Relaxed structures from a DFT study of In on Si's site at the Frank partial of interstitial type in Si (Fd-3m)

They can include metastable forms and reference structures, such as a clean host or a free molecule. Learned potentials proposed many of the starting structures, and made any amorphous part.

The defect in the dipole's cell (InSi623, charge -1), relaxed in r2SCAN:
624
Lattice="20.0514 -20.3168 -0.0005 20.2121 20.3168 -0.0013 0 0 15.3992" pbc="T T T"
Si 25.353 -12.396 0.017
Si 18.645 -9.76 0.017
Si 14.113 -9.165 0.005
Si 20.894 -9.011 0.036
Si 14.134 -6.773 0.043
Si 25.561 6.791 0.039
Si 18.799 9.021 0.035
Si 25.58 9.182 0.001
Si 21.047 9.772 0.015
Si 14.338 12.401 0.017
Si 25.367 -10.055 0.052
Si 27.651 -9.527 0.094
Si 27.65 -7.148 0.106
Si 20.921 -6.659 0.073
Si 29.927 -6.612 0.089
Si 23.2 -5.97 0.091
Si 16.368 -5.899 0.065
Si 29.949 -4.244 0.11
Si 23.25 -3.592 0.128
Si 16.384 -3.518 0.115
Si 25.535 -2.878 0.149
Si 11.801 -2.812 0.119
Si 18.662 -2.738 0.123
Si 21.034 2.75 0.12
Si 27.858 2.865 0.068
Si 23.311 3.534 0.107
Si 16.45 3.605 0.134
Si 23.327 5.914 0.06
Si 16.494 5.981 0.095
Si 9.776 6.562 0.127
Si 18.773 6.67 0.074
Si 12.041 7.141 0.113
Si 12.039 9.521 0.093
Si 14.323 10.057 0.054
Si 18.711 -0.365 0.187
Si 25.466 -0.444 0.208
Si 20.986 0.378 0.184
Si 14.164 2.894 0.163
Si 9.757 4.166 0.174
Si 27.67 0.397 0.279
Si 14.175 0.473 0.276
Si 11.915 -0.295 0.424
Si 8.303 -1.339 1.475
Si 31.333 1.312 1.549
Si 6.015 -1.136 1.601
Si 33.631 1.14 1.624
Si 35.842 -1.944 1.742
Si 33.729 -1.122 1.665
Si 5.955 1.126 1.658
Si 3.845 1.956 1.743
Si 37.809 1.977 1.74
Si 22.09 18.35 1.736
Si 19.745 -19.147 1.756
Si 17.554 -15.998 1.84
Si 6.389 -4.768 1.841
Si 8.507 -3.635 1.841
Si 31.164 3.625 1.847
Si 33.284 4.769 1.843
Si 22.132 16.009 1.836
Si 19.943 19.159 1.755
Si 24.116 -16.061 1.87
Si 19.748 -15.207 1.857
Si 26.44 -13.251 1.942
Si 13.07 -13.218 1.871
Si 19.747 -12.876 1.898
Si 15.253 -12.235 1.89
Si 21.981 -12.15 1.918
Si 15.269 -9.876 1.926
Si 10.808 -9.575 1.893
Si 17.498 -9.019 1.946
Si 10.859 -7.197 1.889
Si 33.33 -4.728 1.899
Si 35.625 -4.245 1.867
Si 6.36 4.74 1.897
Si 28.838 7.21 1.89
Si 22.196 9.032 1.942
Si 28.888 9.588 1.891
Si 24.424 9.891 1.923
Si 17.706 12.155 1.917
Si 24.433 12.248 1.886
Si 19.941 12.885 1.896
Si 26.617 13.223 1.866
Si 13.253 13.261 1.941
Si 19.938 15.216 1.854
Si 28.74 -10.44 2.024
Si 22.002 -9.817 1.958
Si 24.275 -9.194 1.979
Si 31.004 -7.503 2.027
Si 24.296 -6.835 2.013
Si 17.52 -6.656 1.986
Si 26.569 -6.219 2.034
Si 12.978 -6.031 1.97
Si 19.782 -5.88 2.002
Si 12.97 -3.594 2.034
Si 19.819 -3.516 2.043
Si 15.229 -2.736 2.047
Si 24.468 2.752 2.038
Si 19.883 3.529 2.042
Si 26.726 3.611 2.024
Si 19.916 5.893 2.002
Si 26.718 6.045 1.967
Si 13.108 6.206 2.042
Si 22.178 6.67 1.983
Si 15.387 6.828 2.016
Si 8.693 7.498 2.037
Si 15.41 9.191 1.981
Si 17.685 9.82 1.957
Si 10.957 10.438 2.022
Si 26.635 -3.822 2.055
Si 28.946 -3.334 2.061
Si 22.108 -2.785 2.058
Si 22.136 -0.408 2.116
Si 17.57 0.422 2.118
Si 17.595 2.799 2.062
Si 10.791 3.157 2.133
Si 13.07 3.8 2.078
Si 15.304 -0.34 2.173
Si 24.405 0.358 2.154
In 28.76 -0.767 2.337
Si 10.877 0.719 2.424
Si 8.828 -0.068 3.337
Si 5.038 -1.926 3.547
Si 30.94 0.101 3.504
Si 32.583 -1.572 3.621
Si 7.155 1.596 3.577
Si 34.639 1.932 3.56
Si 20.759 -18.343 3.684
Si 2.884 -1.158 3.65
Si 36.841 -1.144 3.67
Si 2.846 1.155 3.667
Si 36.798 1.17 3.652
Si 18.928 18.356 3.683
Si 20.828 -16.001 3.777
Si 23.045 -15.263 3.798
Si 16.456 -15.231 3.77
Si 16.424 -12.908 3.81
Si 23.076 -12.949 3.84
Si 18.638 -12.099 3.827
Si 11.958 -10.231 3.818
Si 9.71 -6.541 3.803
Si 5.185 -4.216 3.756
Si 9.731 -4.151 3.788
Si 32.252 -3.861 3.822
Si 7.443 3.882 3.819
Si 29.96 4.179 3.795
Si 34.499 4.225 3.756
Si 29.991 6.563 3.807
Si 32.119 7.724 3.8
Si 25.58 9.181 3.85
Si 27.742 10.249 3.816
Si 21.052 12.113 3.824
Si 27.788 12.612 3.795
Si 23.265 12.922 3.807
Si 16.616 12.96 3.838
Si 23.228 15.243 3.766
Si 16.645 15.274 3.795
Si 18.861 16.013 3.774
Si 25.355 -12.392 3.868
Si 25.371 -10.049 3.903
Si 18.648 -9.757 3.867
Si 27.656 -9.518 3.945
Si 14.115 -9.161 3.854
Si 20.896 -9.007 3.886
Si 14.136 -6.77 3.891
Si 20.926 -6.654 3.924
Si 23.206 -5.963 3.94
Si 16.37 -5.897 3.914
Si 23.329 5.913 3.911
Si 16.494 5.981 3.944
Si 18.773 6.67 3.923
Si 25.562 6.791 3.889
Si 18.799 9.021 3.885
Si 12.039 9.521 3.945
Si 21.047 9.772 3.864
Si 14.322 10.057 3.904
Si 14.337 12.401 3.866
Si 27.658 -7.136 3.956
Si 29.933 -6.581 3.982
Si 29.947 -4.199 4.009
Si 23.265 -3.583 3.975
Si 16.386 -3.517 3.963
Si 25.559 -2.865 3.989
Si 11.801 -2.812 3.968
Si 18.663 -2.737 3.971
Si 18.713 -0.364 4.034
Si 20.988 0.376 4.032
Si 21.037 2.75 3.97
Si 14.164 2.894 4.013
Si 27.878 2.866 3.991
Si 23.314 3.532 3.958
Si 16.45 3.605 3.984
Si 9.756 4.166 4.024
Si 9.776 6.562 3.977
Si 12.041 7.141 3.963
Si 25.555 -0.428 4.115
Si 14.174 0.473 4.125
Si 11.915 -0.295 4.273
Si 27.772 0.426 4.383
Si 8.302 -1.339 5.324
Si 31.46 1.391 5.397
Si 6.015 -1.136 5.45
Si 33.775 -1.113 5.548
Si 5.954 1.126 5.507
Si 33.731 1.15 5.502
Si 19.745 -19.146 5.604
Si 35.875 -1.95 5.613
Si 3.845 1.956 5.592
Si 37.809 1.98 5.588
Si 22.089 18.352 5.584
Si 19.942 19.159 5.604
Si 24.116 -16.061 5.72
Si 17.555 -15.995 5.689
Si 19.751 -15.203 5.706
Si 13.082 -13.202 5.721
Si 19.751 -12.871 5.748
Si 15.263 -12.227 5.74
Si 10.809 -9.572 5.741
Si 10.859 -7.195 5.737
Si 6.389 -4.768 5.69
Si 33.334 -4.729 5.743
Si 35.63 -4.248 5.721
Si 8.507 -3.635 5.69
Si 31.193 3.679 5.698
Si 6.36 4.74 5.747
Si 33.311 4.791 5.696
Si 28.837 7.219 5.739
Si 28.889 9.593 5.741
Si 24.432 12.248 5.735
Si 19.94 12.885 5.745
Si 26.617 13.223 5.715
Si 19.938 15.217 5.703
Si 22.132 16.011 5.685
Si 26.441 -13.251 5.792
Si 21.986 -12.142 5.768
Si 15.273 -9.871 5.775
Si 22.011 -9.806 5.807
Si 24.287 -9.177 5.829
Si 17.5 -9.016 5.795
Si 17.52 -6.655 5.835
Si 12.978 -6.03 5.819
Si 26.713 6.068 5.827
Si 22.177 6.67 5.831
Si 22.195 9.033 5.792
Si 15.41 9.191 5.83
Si 17.685 9.82 5.806
Si 24.423 9.892 5.771
Si 17.706 12.156 5.766
Si 13.255 13.261 5.792
Si 28.741 -10.439 5.874
Si 31.007 -7.51 5.887
Si 24.313 -6.812 5.861
Si 26.594 -6.19 5.882
Si 19.781 -5.88 5.851
Si 26.634 -3.778 5.913
Si 12.969 -3.594 5.883
Si 19.818 -3.516 5.89
Si 28.911 -3.127 5.949
Si 22.106 -2.786 5.903
Si 15.229 -2.736 5.895
Si 24.468 2.749 5.889
Si 17.594 2.799 5.911
Si 19.882 3.529 5.89
Si 26.715 3.638 5.889
Si 13.069 3.8 5.928
Si 19.915 5.893 5.851
Si 13.107 6.206 5.891
Si 15.387 6.828 5.866
Si 8.693 7.498 5.887
Si 10.96 10.434 5.878
Si 22.118 -0.411 5.97
Si 15.305 -0.341 6.021
Si 17.57 0.422 5.966
Si 24.384 0.35 6.003
Si 10.79 3.157 5.983
Si 28.829 -0.675 6.276
Si 10.876 0.719 6.272
Si 8.827 -0.068 7.186
Si 30.873 0.097 7.219
Si 5.037 -1.926 7.397
Si 32.541 -1.578 7.446
Si 7.154 1.596 7.427
Si 34.69 1.946 7.44
Si 20.758 -18.342 7.535
Si 2.882 -1.158 7.501
Si 36.866 -1.143 7.534
Si 2.844 1.156 7.516
Si 36.836 1.171 7.52
Si 18.947 18.354 7.543
Si 20.828 -15.999 7.627
Si 23.045 -15.261 7.647
Si 16.467 -15.224 7.623
Si 5.185 -4.215 7.606
Si 9.73 -4.151 7.638
Si 29.962 4.175 7.643
Si 34.512 4.236 7.614
Si 32.12 7.722 7.648
Si 27.787 12.614 7.646
Si 23.228 15.245 7.615
Si 16.648 15.272 7.648
Si 18.864 16.012 7.626
Si 16.43 -12.903 7.661
Si 23.077 -12.947 7.69
Si 25.357 -12.389 7.717
Si 18.643 -12.096 7.677
Si 11.955 -10.231 7.668
Si 18.649 -9.756 7.716
Si 14.114 -9.163 7.703
Si 20.898 -9.007 7.735
Si 14.134 -6.771 7.741
Si 9.709 -6.541 7.652
Si 32.252 -3.867 7.665
Si 7.444 3.882 7.669
Si 29.985 6.562 7.655
Si 25.554 6.802 7.742
Si 18.798 9.021 7.733
Si 25.576 9.19 7.704
Si 21.046 9.773 7.712
Si 27.741 10.251 7.666
Si 21.052 12.114 7.673
Si 14.339 12.401 7.717
Si 23.264 12.925 7.655
Si 16.618 12.958 7.69
Si 25.374 -10.045 7.752
Si 27.658 -9.514 7.794
Si 27.656 -7.131 7.805
Si 20.925 -6.656 7.772
Si 29.921 -6.549 7.814
Si 23.204 -5.966 7.79
Si 16.368 -5.898 7.764
Si 29.937 -4.147 7.846
Si 23.248 -3.59 7.827
Si 16.384 -3.518 7.813
Si 25.534 -2.878 7.848
Si 11.8 -2.813 7.817
Si 18.661 -2.737 7.819
Si 21.031 2.75 7.82
Si 27.892 2.831 7.81
Si 23.309 3.532 7.804
Si 16.448 3.604 7.832
Si 23.325 5.914 7.76
Si 16.493 5.98 7.793
Si 9.776 6.562 7.827
Si 18.772 6.671 7.771
Si 12.042 7.139 7.815
Si 12.04 9.519 7.798
Si 14.323 10.057 7.754
Si 18.704 -0.364 7.886
Si 20.976 0.377 7.882
Si 14.163 2.892 7.861
Si 9.756 4.165 7.873
Si 25.521 -0.455 7.956
Si 14.172 0.471 7.973
Si 11.913 -0.296 8.121
Si 27.784 0.309 8.124
Si 8.303 -1.338 9.173
Si 31.398 1.353 9.202
Si 6.015 -1.135 9.3
Si 33.685 1.15 9.324
Si 35.848 -1.944 9.449
Si 33.738 -1.112 9.376
Si 5.953 1.126 9.357
Si 3.843 1.957 9.443
Si 22.097 18.35 9.44
Si 19.76 -19.146 9.464
Si 17.561 -15.993 9.543
Si 6.388 -4.766 9.541
Si 8.507 -3.634 9.54
Si 37.829 1.982 9.453
Si 31.187 3.652 9.543
Si 33.305 4.783 9.546
Si 22.135 16.009 9.536
Si 19.952 19.16 9.463
Si 24.116 -16.06 9.57
Si 19.755 -15.201 9.558
Si 13.077 -13.207 9.57
Si 26.441 -13.25 9.641
Si 19.753 -12.87 9.599
Si 15.26 -12.231 9.59
Si 21.988 -12.142 9.618
Si 15.271 -9.874 9.625
Si 10.808 -9.575 9.592
Si 17.499 -9.018 9.645
Si 10.856 -7.196 9.588
Si 33.331 -4.729 9.594
Si 35.627 -4.245 9.569
Si 6.36 4.741 9.597
Si 28.836 7.214 9.589
Si 22.193 9.035 9.641
Si 28.885 9.592 9.59
Si 24.418 9.902 9.621
Si 17.709 12.153 9.617
Si 24.43 12.256 9.585
Si 19.942 12.884 9.596
Si 26.616 13.226 9.566
Si 13.253 13.261 9.64
Si 19.941 15.215 9.554
Si 28.74 -10.437 9.722
Si 22.011 -9.806 9.657
Si 24.286 -9.178 9.679
Si 31 -7.488 9.725
Si 24.31 -6.815 9.712
Si 17.518 -6.656 9.684
Si 26.59 -6.195 9.734
Si 12.977 -6.032 9.669
Si 19.781 -5.881 9.701
Si 12.967 -3.596 9.733
Si 19.813 -3.517 9.741
Si 15.227 -2.737 9.745
Si 24.464 2.751 9.736
Si 19.876 3.531 9.738
Si 26.725 3.614 9.723
Si 19.911 5.895 9.7
Si 26.713 6.053 9.664
Si 13.109 6.201 9.74
Si 22.172 6.673 9.679
Si 15.388 6.826 9.715
Si 8.693 7.499 9.736
Si 15.411 9.19 9.68
Si 17.686 9.818 9.657
Si 10.956 10.447 9.72
Si 26.627 -3.786 9.764
Si 28.907 -3.142 9.813
Si 22.1 -2.786 9.754
Si 22.12 -0.409 9.81
Si 17.557 0.422 9.814
Si 17.589 2.798 9.76
Si 10.79 3.156 9.832
Si 13.07 3.796 9.777
Si 15.296 -0.342 9.871
Si 24.388 0.353 9.854
Si 28.819 -0.701 10.11
Si 10.877 0.718 10.123
Si 8.828 -0.068 11.036
Si 30.86 0.082 11.059
Si 5.043 -1.926 11.249
Si 32.535 -1.583 11.292
Si 7.154 1.596 11.276
Si 34.653 1.937 11.272
Si 20.765 -18.342 11.393
Si 2.89 -1.157 11.354
Si 36.842 -1.143 11.376
Si 2.85 1.155 11.371
Si 36.809 1.171 11.36
Si 18.929 18.355 11.387
Si 20.831 -15.999 11.479
Si 23.047 -15.261 11.498
Si 16.462 -15.229 11.472
Si 16.427 -12.907 11.511
Si 23.077 -12.948 11.54
Si 18.64 -12.099 11.527
Si 11.953 -10.234 11.519
Si 9.709 -6.541 11.503
Si 5.185 -4.215 11.457
Si 9.729 -4.151 11.488
Si 32.248 -3.872 11.516
Si 7.443 3.881 11.518
Si 29.962 4.166 11.49
Si 34.506 4.229 11.463
Si 29.984 6.556 11.504
Si 32.118 7.719 11.498
Si 25.575 9.192 11.545
Si 27.74 10.252 11.516
Si 21.053 12.113 11.525
Si 27.786 12.615 11.495
Si 23.265 12.924 11.508
Si 16.618 12.958 11.537
Si 23.228 15.244 11.468
Si 16.648 15.272 11.495
Si 18.864 16.012 11.474
Si 25.357 -12.391 11.567
Si 25.373 -10.047 11.602
Si 18.647 -9.758 11.566
Si 27.657 -9.518 11.644
Si 14.113 -9.166 11.554
Si 20.896 -9.009 11.585
Si 14.133 -6.774 11.591
Si 20.922 -6.658 11.622
Si 23.201 -5.969 11.641
Si 16.367 -5.9 11.613
Si 23.321 5.918 11.606
Si 16.493 5.98 11.644
Si 18.772 6.67 11.623
Si 25.552 6.805 11.578
Si 18.798 9.021 11.585
Si 12.041 9.515 11.636
Si 21.046 9.772 11.564
Si 14.323 10.055 11.601
Si 14.339 12.399 11.564
Si 27.654 -7.135 11.656
Si 29.919 -6.555 11.665
Si 29.934 -4.154 11.707
Si 23.243 -3.592 11.677
Si 16.381 -3.52 11.663
Si 25.529 -2.882 11.699
Si 11.8 -2.813 11.668
Si 18.658 -2.739 11.67
Si 18.695 -0.366 11.727
Si 20.963 0.379 11.718
Si 21.027 2.752 11.665
Si 27.886 2.831 11.658
Si 14.163 2.893 11.713
Si 23.303 3.537 11.65
Si 16.449 3.604 11.684
Si 9.756 4.164 11.723
Si 9.776 6.561 11.675
Si 12.042 7.136 11.658
Si 25.513 -0.458 11.807
Si 14.172 0.472 11.826
Si 27.78 0.304 11.949
Si 11.913 -0.295 11.974
Si 8.305 -1.338 13.025
Si 31.383 1.344 13.053
Si 6.019 -1.136 13.152
Si 33.723 -1.119 13.23
Si 5.958 1.126 13.209
Si 33.671 1.144 13.171
Si 19.743 -19.146 13.309
Si 35.837 -1.945 13.3
Si 3.849 1.956 13.295
Si 37.806 1.979 13.297
Si 22.092 18.351 13.285
Si 19.945 19.159 13.305
Si 24.116 -16.061 13.42
Si 17.555 -15.996 13.392
Si 19.75 -15.204 13.407
Si 13.074 -13.211 13.421
Si 19.75 -12.873 13.448
Si 15.257 -12.233 13.44
Si 10.808 -9.575 13.443
Si 10.857 -7.196 13.438
Si 6.389 -4.767 13.391
Si 33.336 -4.735 13.441
Si 35.629 -4.248 13.415
Si 8.507 -3.635 13.391
Si 31.182 3.645 13.393
Si 6.361 4.739 13.446
Si 33.299 4.779 13.395
Si 28.836 7.212 13.438
Si 28.886 9.59 13.44
Si 24.432 12.248 13.436
Si 19.941 12.885 13.445
Si 26.617 13.224 13.417
Si 19.938 15.216 13.404
Si 22.132 16.01 13.386
Si 26.44 -13.253 13.491
Si 21.985 -12.145 13.468
Si 15.269 -9.876 13.476
Si 22.008 -9.809 13.507
Si 24.283 -9.183 13.529
Si 17.497 -9.02 13.495
Si 17.517 -6.658 13.535
Si 12.978 -6.032 13.52
Si 26.703 6.068 13.501
Si 22.176 6.671 13.531
Si 22.195 9.033 13.492
Si 15.41 9.191 13.53
Si 17.685 9.82 13.507
Si 24.423 9.892 13.473
Si 17.707 12.155 13.466
Si 13.255 13.255 13.487
Si 28.739 -10.443 13.571
Si 31.008 -7.523 13.559
Si 24.306 -6.819 13.562
Si 26.587 -6.202 13.585
Si 19.778 -5.883 13.551
Si 26.621 -3.793 13.614
Si 12.969 -3.595 13.584
Si 19.812 -3.52 13.591
Si 22.098 -2.788 13.605
Si 15.229 -2.737 13.596
Si 22.092 -0.41 13.644
Si 17.593 2.799 13.611
Si 24.452 2.755 13.579
Si 19.881 3.53 13.591
Si 26.702 3.646 13.551
Si 13.07 3.8 13.628
Si 19.914 5.894 13.551
Si 13.107 6.206 13.59
Si 15.387 6.828 13.566
Si 8.692 7.496 13.585
Si 10.959 10.425 13.561
Si 28.898 -3.149 13.666
Si 15.304 -0.341 13.723
Si 17.569 0.422 13.668
Si 24.34 0.356 13.679
Si 10.791 3.157 13.683
Si 28.796 -0.693 13.938
Si 10.878 0.719 13.974
Si 8.83 -0.068 14.888
Si 30.832 0.073 14.915
Si 5.038 -1.926 15.098
Si 32.511 -1.592 15.143
Si 7.157 1.596 15.128
Si 34.633 1.93 15.124
Si 20.759 -18.344 15.235
Si 2.884 -1.158 15.201
Si 36.847 -1.145 15.22
Si 2.846 1.155 15.217
Si 36.794 1.169 15.21
Si 18.933 18.355 15.233
Si 20.827 -16.002 15.327
Si 23.044 -15.264 15.347
Si 16.455 -15.232 15.322
Si 5.185 -4.215 15.307
Si 9.73 -4.151 15.338
Si 29.953 4.161 15.337
Si 34.499 4.223 15.312
Si 32.115 7.718 15.349
Si 27.788 12.613 15.346
Si 23.228 15.243 15.316
Si 16.645 15.273 15.346
Si 18.861 16.013 15.324
Si 23.074 -12.951 15.39
Si 16.423 -12.909 15.361
Si 18.637 -12.101 15.377
Si 11.954 -10.235 15.369
Si 9.71 -6.541 15.353
Si 32.251 -3.887 15.36
Si 7.444 3.882 15.369
Si 29.984 6.55 15.354
Si 27.742 10.249 15.367
Si 21.052 12.113 15.374
Si 23.265 12.922 15.357
Si 16.617 12.959 15.388
